Relaxed surfaces of Hg3Hf5N3 (P63mc)

Miller indices refer to the conventional cell with roughly a = 3.2 Å, c = 38.9 Å. A slab's termination, or an adsorbate's site, needn't be the most stable one. Unless it was free, the lattice is the bulk crystal's, which may come from another functional.

A (0001) slab (10 Hf, 6 Hg and 6 N atoms), relaxed in r2SCAN with the first 16 atoms held:
22
Lattice="3.2337 0 0 -1.6169 2.8005 0 0 0 51.5703" pbc="T T F"
Hf 0 1.867 12.405
N 1.617 0.934 13.672
Hf 0 0 14.991
Hg 1.617 0.934 17.378
Hf 0 1.867 19.78
N 0 0 21.008
Hf 1.617 0.934 22.23
Hg 0 1.867 24.582
Hg 1.617 0.934 26.988
Hf 0 1.867 29.343
N 0 0 30.612
Hf 1.617 0.934 31.893
N 0 1.867 33.16
Hf 0 0 34.479
Hg 0 1.867 36.866
Hf 1.617 0.934 39.268
Hg 0 1.867 7.495
Hf 1.617 0.934 9.831
N 0 0 11.118
N 0 0 40.489
Hf 0 1.867 41.728
Hg 1.617 0.934 44.081
